Relaxed structures: Im-3m Ta(110) on R-3c IrF3(11-20)

5 cells of Ta(110) on 1 of IrF3(11-20), with [1-1-3] along [1-10-1]; the film is strained by +4.9% and −4.6% in the plane and −0.1% along its normal. The learned potential PET-MAD placed the film on the substrate, for up to three pairs of terminations. DFT then relaxed up to 6 Å on each side of the interface, with the rest of the substrate held and the rest of the film rigid, and the same atoms of each slab alone.

The interface (48 F, 16 Ir and 25 Ta atoms), relaxed in r2SCAN+rVV10:
89
Lattice="5.3411 0 0 0.8674 7.1881 0 0 0 43.2" pbc="T T F"
F 3.394 5.71 6.657
F 4.078 1.645 6.811
F 1.67 1.78 6.831
Ir 2.813 0.251 7.704
Ir 2.953 3.209 7.678
F 1.456 4.268 8.495
F 5.202 6.452 8.528
F 2.928 1.782 8.968
F 4.148 4.213 8.995
F 2.508 6.519 9.085
F 0.239 1.783 9.23
Ir 5.756 3.601 10.079
Ir 0.881 7.163 10.095
F 3.665 0.598 10.986
F 2.105 2.998 10.982
F 5.988 5.38 10.967
F 0.981 0.639 11.731
F 4.801 2.966 11.736
F 3.311 5.391 11.74
Ir 2.671 0 12.61
Ir 3.104 3.594 12.61
F 1.373 4.23 13.4
F 5.269 6.552 13.4
F 2.887 1.797 13.475
F 0.217 1.797 14.189
F 4.044 4.23 14.265
F 2.599 6.552 14.265
Ir 0 0 15.054
Ir 0.434 3.594 15.054
F 3.61 0.636 15.844
F 2.165 2.958 15.844
F 0.651 5.391 15.919
F 3.321 5.391 16.633
F 0.939 0.636 16.709
F 4.835 2.958 16.709
Ir 2.671 0 17.498
Ir 3.104 3.594 17.498
F 1.373 4.23 18.288
F 5.269 6.552 18.288
F 2.887 1.797 18.363
F 0.217 1.797 19.077
F 4.044 4.23 19.153
F 2.599 6.552 19.153
Ir 0 0 19.942
Ir 0.434 3.594 19.942
F 3.637 0.63 20.76
F 2.121 2.943 20.782
F 5.984 5.392 20.816
F 0.959 0.633 21.575
F 4.809 2.968 21.569
F 3.299 5.42 21.56
Ir 2.679 0.031 22.427
Ir 3.094 3.613 22.407
F 2.896 1.824 23.285
F 1.425 4.094 23.349
F 5.242 6.787 23.368
F 4.219 4.302 23.842
F 2.491 6.678 23.985
F 5.477 1.752 25.336
Ir 5.685 4.11 25.375
Ir 0.862 6.58 25.386
F 2.95 3.008 25.643
F 3.338 5.395 25.896
F 2.591 0.879 26.002
Ta 1.411 2.463 27.036
Ta 4.448 0.893 27.21
Ta 3.763 3.9 27.269
Ta 2.871 6.663 27.366
Ta 0.648 5.296 27.53
Ta 2.925 1.731 29.548
Ta 0.58 0.296 29.624
Ta 5.25 3.149 29.606
Ta 2.243 4.57 29.669
Ta 4.447 6.059 29.701
Ta 4.439 1.015 31.968
Ta 1.407 2.453 31.968
Ta 3.717 3.89 31.968
Ta 0.686 5.328 31.968
Ta 2.996 6.765 31.968
Ta 0.614 0.298 34.324
Ta 2.924 1.736 34.324
Ta 5.234 3.174 34.324
Ta 2.203 4.611 34.324
Ta 4.513 6.049 34.324
Ta 4.44 1.018 36.523
Ta 1.409 2.456 36.523
Ta 3.719 3.894 36.523
Ta 0.688 5.331 36.523
Ta 2.997 6.769 36.523

The strained slab of Im-3m Ta(110) alone (25 Ta atoms), relaxed in r2SCAN+rVV10:
25
Lattice="5.3411 0 0 0.8674 7.1881 0 0 0 22.4" pbc="T T F"
Ta 4.419 0.975 6.617
Ta 1.385 2.414 6.616
Ta 3.697 3.85 6.617
Ta 0.665 5.288 6.616
Ta 2.974 6.727 6.617
Ta 2.902 1.695 8.849
Ta 5.212 3.132 8.85
Ta 2.181 4.57 8.849
Ta 4.49 6.008 8.849
Ta 0.592 0.257 8.85
Ta 4.417 0.976 11.201
Ta 1.386 2.413 11.201
Ta 3.696 3.851 11.201
Ta 0.664 5.288 11.201
Ta 2.974 6.726 11.201
Ta 0.593 0.259 13.557
Ta 2.903 1.696 13.557
Ta 5.212 3.134 13.557
Ta 2.181 4.572 13.557
Ta 4.491 6.009 13.557
Ta 4.418 0.979 15.756
Ta 1.387 2.417 15.756
Ta 3.697 3.854 15.756
Ta 0.666 5.292 15.756
Ta 2.976 6.73 15.756

The interface (48 F, 16 Ir and 25 Ta atoms), relaxed in r2SCAN+rVV10:
89
Lattice="5.3411 0 0 0.8674 7.1881 0 0 0 43.2" pbc="T T F"
F 1.404 0.852 6.663
F 4.392 2.803 6.662
F 3.307 5.41 6.917
Ir 2.674 0.029 7.813
Ir 3.104 3.597 7.811
F 2.905 1.81 8.7
F 1.378 4.28 8.694
F 5.251 6.499 8.695
F 0.225 1.796 9.425
F 3.994 4.2 9.486
F 2.649 6.592 9.475
Ir 5.754 3.596 10.303
Ir 0.887 7.186 10.299
F 3.631 0.612 11.117
F 2.145 2.988 11.114
F 0.65 5.391 11.171
F 3.321 5.391 11.904
F 0.96 0.65 11.955
F 4.819 2.947 11.963
Ir 2.671 0 12.774
Ir 3.104 3.594 12.774
F 2.887 1.797 13.639
F 1.373 4.23 13.564
F 5.269 6.552 13.564
F 0.217 1.797 14.353
F 4.044 4.23 14.429
F 2.599 6.552 14.429
Ir 0 0 15.218
Ir 0.434 3.594 15.218
F 3.61 0.636 16.008
F 2.165 2.958 16.008
F 0.651 5.391 16.084
F 3.321 5.391 16.797
F 0.939 0.636 16.873
F 4.835 2.958 16.873
Ir 2.671 0 17.663
Ir 3.104 3.594 17.663
F 2.887 1.797 18.528
F 1.373 4.23 18.452
F 5.269 6.552 18.452
F 0.217 1.797 19.241
F 4.044 4.23 19.317
F 2.599 6.552 19.317
Ir 0 0 20.107
Ir 0.434 3.594 20.107
F 3.607 0.597 20.927
F 2.171 2.988 20.901
F 0.661 5.391 20.973
F 0.964 0.644 21.732
F 4.819 2.958 21.737
F 3.354 5.429 21.725
Ir 3.108 3.622 22.545
Ir 2.677 0.035 22.608
F 2.848 1.849 23.403
F 1.397 4.247 23.354
F 5.226 6.627 23.486
F 5.539 1.776 23.965
F 4.078 4.263 24.194
F 2.562 6.686 24.32
Ir 5.743 3.747 25.181
Ir 0.094 0.242 25.314
F 3.518 0.856 25.539
F 2.273 3.06 25.648
F 3.569 5.448 26.088
Ta 5.607 5.253 27.165
Ta 0.981 2.36 27.303
Ta 3.391 3.72 27.342
Ta 2.525 6.702 27.305
Ta 4.093 0.915 27.457
Ta 2.554 1.696 29.62
Ta 1.848 4.551 29.562
Ta 4.147 5.984 29.613
Ta 0.259 0.221 29.677
Ta 4.877 3.124 29.651
Ta 4.09 0.975 31.964
Ta 1.058 2.413 31.964
Ta 3.368 3.851 31.964
Ta 5.678 5.288 31.964
Ta 2.647 6.726 31.964
Ta 0.266 0.259 34.32
Ta 2.575 1.696 34.32
Ta 4.885 3.134 34.32
Ta 1.854 4.572 34.32
Ta 4.164 6.009 34.32
Ta 4.091 0.979 36.519
Ta 1.06 2.417 36.519
Ta 3.37 3.854 36.519
Ta 5.679 5.292 36.519
Ta 2.648 6.729 36.519

The interface (48 F, 16 Ir and 25 Ta atoms), relaxed in r2SCAN+rVV10:
89
Lattice="5.3411 0 0 0.8674 7.1881 0 0 0 44.8" pbc="T T F"
F 3.543 1.276 7.152
F 3.406 5.343 7.556
F 1.025 0.662 7.657
Ir 2.643 0.054 8.429
Ir 3.086 3.469 8.421
F 1.345 4.144 9.129
F 5.241 6.516 9.235
F 2.75 1.759 9.407
F 5.456 1.778 9.986
F 4.009 4.189 10.044
F 2.526 6.409 9.983
Ir 5.759 3.567 10.843
Ir 0.863 7.151 10.848
F 3.626 0.624 11.678
F 2.147 2.966 11.676
F 0.692 5.354 11.712
F 0.952 0.62 12.503
F 4.838 2.979 12.524
F 3.34 5.388 12.463
Ir 2.671 0 13.33
Ir 3.104 3.594 13.33
F 1.373 4.23 14.119
F 5.269 6.552 14.119
F 2.887 1.797 14.195
F 0.217 1.797 14.909
F 4.044 4.23 14.985
F 2.599 6.552 14.985
Ir 0 0 15.774
Ir 0.434 3.594 15.774
F 3.61 0.636 16.564
F 2.165 2.958 16.564
F 0.651 5.391 16.639
F 0.939 0.636 17.429
F 4.835 2.958 17.429
F 3.321 5.391 17.353
Ir 2.671 0 18.218
Ir 3.104 3.594 18.218
F 1.373 4.23 19.008
F 5.269 6.552 19.008
F 2.887 1.797 19.083
F 0.217 1.797 19.797
F 4.044 4.23 19.873
F 2.599 6.552 19.873
Ir 0 0 20.662
Ir 0.434 3.594 20.662
F 2.17 2.961 21.432
F 3.614 0.616 21.471
F 5.976 5.394 21.527
F 0.954 0.656 22.287
F 4.833 2.969 22.319
F 3.278 5.443 22.256
Ir 3.103 3.626 23.074
Ir 2.696 0.033 23.158
F 1.431 4.414 23.862
F 3.02 1.832 23.999
F 5.18 6.689 24.056
F 4.027 4.285 24.694
F 0.576 1.94 24.808
F 2.61 6.715 24.837
Ir 5.774 3.767 25.436
F 2.225 3.515 26.334
Ir 1.496 0.604 26.644
F 5.542 5.487 26.718
F 4.594 3.032 26.967
Ta 2.328 2.986 28.326
Ta 1.593 5.96 28.357
Ta 2.996 0.21 28.535
Ta 5.38 1.61 28.482
Ta 4.548 4.564 28.527
Ta 3.837 2.357 30.735
Ta 0.814 3.788 30.69
Ta 5.456 6.652 30.71
Ta 1.53 0.926 30.783
Ta 3.104 5.229 30.778
Ta 3.064 0.203 33.08
Ta 5.374 1.641 33.08
Ta 2.343 3.078 33.08
Ta 4.653 4.516 33.08
Ta 1.622 5.953 33.08
Ta 1.55 0.924 35.435
Ta 3.86 2.361 35.435
Ta 0.829 3.799 35.435
Ta 3.139 5.237 35.435
Ta 5.449 6.674 35.435
Ta 3.066 0.206 37.635
Ta 5.375 1.644 37.635
Ta 2.344 3.082 37.635
Ta 4.654 4.519 37.635
Ta 1.623 5.957 37.635

The slab of R-3c IrF3(11-20) alone (48 F and 16 Ir atoms), relaxed in r2SCAN+rVV10:
64
Lattice="5.3411 0 0 0.8674 7.1881 0 0 0 33.6" pbc="T T F"
F 3.543 1.276 6.966
F 3.406 5.343 7.37
F 1.025 0.662 7.471
Ir 2.643 0.054 8.243
Ir 3.086 3.469 8.235
F 1.345 4.144 8.943
F 5.241 6.516 9.049
F 2.75 1.759 9.221
F 5.456 1.778 9.801
F 2.526 6.409 9.797
F 4.009 4.189 9.858
Ir 5.759 3.567 10.657
Ir 0.863 7.151 10.662
F 3.626 0.624 11.493
F 2.147 2.966 11.49
F 0.692 5.354 11.526
F 0.952 0.62 12.317
F 4.838 2.979 12.338
F 3.34 5.388 12.277
Ir 2.671 0 13.144
Ir 3.104 3.594 13.144
F 1.373 4.23 13.934
F 5.269 6.552 13.934
F 2.887 1.797 14.009
F 0.217 1.797 14.723
F 4.044 4.23 14.799
F 2.599 6.552 14.799
Ir 0 0 15.588
Ir 0.434 3.594 15.588
F 3.61 0.636 16.378
F 2.165 2.958 16.378
F 0.651 5.391 16.453
F 0.939 0.636 17.243
F 4.835 2.958 17.243
F 3.321 5.391 17.167
Ir 2.671 0 18.032
Ir 3.104 3.594 18.032
F 1.373 4.23 18.822
F 5.269 6.552 18.822
F 2.887 1.797 18.897
F 0.217 1.797 19.611
F 4.044 4.23 19.687
F 2.599 6.552 19.687
Ir 0 0 20.476
Ir 0.434 3.594 20.476
F 3.641 0.673 21.296
F 2.147 2.932 21.277
F 5.985 5.393 21.343
F 3.31 5.392 22.045
F 0.958 0.634 22.122
F 4.808 2.976 22.13
Ir 3.079 3.604 22.936
Ir 3.543 7.185 22.923
F 1.298 4.201 23.685
F 5.328 6.599 23.683
F 2.897 1.796 23.796
F 2.399 6.481 24.412
F 0.244 1.911 24.502
F 4.025 4.308 24.539
Ir 5.302 0.133 25.375
Ir 0.462 3.698 25.39
F 5.937 5.513 26.267
F 1.985 3.083 26.37
F 4.75 1.06 26.892
